Relaxed structures: P21/c MoO2(10-1) on P4/mmm TiAl(101)

1 cell of MoO2(10-1) on 2 of TiAl(101), with [010] along [10-1]; the film is strained by +1.5% and +0.8% in the plane and −1.6% along its normal. The learned potential PET-MAD placed the film on the substrate, for up to three pairs of terminations. DFT then relaxed up to 6 Å on each side of the interface, with the rest of the substrate held and the rest of the film rigid, and the same atoms of each slab alone.

The interface (10 Al, 10 Mo, 20 O and 10 Ti atoms), relaxed in r2SCAN+rVV10:
50
Lattice="0 4.9365 0 -5.6124 0 0 0 0 35.84" pbc="T T F"
Al -4.211 1.052 6.69
Al -1.405 1.052 6.69
Ti -2.808 3.506 6.812
Ti -0.002 3.506 6.812
Ti -2.807 0.156 9.092
Ti -0.001 0.156 9.092
Al -4.208 2.625 9.068
Al -1.402 2.625 9.068
Ti -2.806 1.746 11.381
Ti 0 1.746 11.381
Al -4.209 4.214 11.381
Al -1.403 4.214 11.381
Al -4.214 0.894 13.65
Al -1.394 0.889 13.65
Ti -2.81 3.308 13.734
Ti -5.606 3.323 13.75
Ti -5.605 0.142 15.938
Ti -2.809 0.098 15.861
Al -1.402 2.539 16.105
Al -4.199 2.58 16.173
O -1.378 4.101 17.194
O -4.189 4.215 17.249
Mo -2.596 0.432 18.381
Mo -0.155 0.375 18.505
O -4.179 1.421 19.303
O -1.417 1.6 19.401
O -2.826 3.95 19.651
O -0.046 3.819 19.791
Mo -4.079 2.845 20.701
Mo -1.597 2.944 20.864
O -0.014 1.932 21.737
O -2.885 1.812 21.897
O -4.249 4.288 22.032
O -1.524 4.399 22.185
Mo -5.537 0.463 23.072
Mo -3.06 0.38 23.237
O -1.464 1.376 24.143
O -4.34 1.463 24.309
O -0.071 3.964 24.427
O -2.971 3.843 24.582
Mo -1.377 2.851 25.452
Mo -4.501 2.902 25.577
O -2.885 1.909 26.567
O -0.188 1.831 26.698
O -1.529 4.247 26.891
O -4.381 4.291 27.059
Mo -2.881 0.497 27.796
Mo -0.28 0.441 27.947
O -4.345 1.002 28.943
O -1.646 0.465 29.258

The strained slab of P21/c MoO2(10-1) alone (10 Mo and 20 O atoms), relaxed in r2SCAN+rVV10:
30
Lattice="0 4.9365 0 -5.6124 0 0 0 0 25.6" pbc="T T F"
O -1.254 0.723 6.716
O -4.19 4.734 7.139
Mo -2.658 0.571 7.941
Mo -0.031 0.493 8.169
O -4.162 1.644 8.866
O -1.405 1.669 9.089
O -2.743 4.153 9.295
O -0.053 4.011 9.405
Mo -4.047 3.05 10.37
Mo -1.583 3.081 10.493
O -5.588 2.087 11.361
O -2.877 1.969 11.536
O -4.218 4.447 11.677
O -1.491 4.552 11.839
Mo -5.507 0.625 12.717
Mo -3.03 0.542 12.883
O -1.434 1.538 13.788
O -4.311 1.626 13.955
O -0.042 4.127 14.073
O -2.941 4.005 14.228
Mo -1.347 3.013 15.098
Mo -4.471 3.064 15.223
O -2.855 2.071 16.212
O -0.158 1.993 16.343
O -1.499 4.41 16.536
O -4.351 4.454 16.705
Mo -2.851 0.659 17.442
Mo -0.25 0.603 17.592
O -4.315 1.164 18.588
O -1.616 0.627 18.904
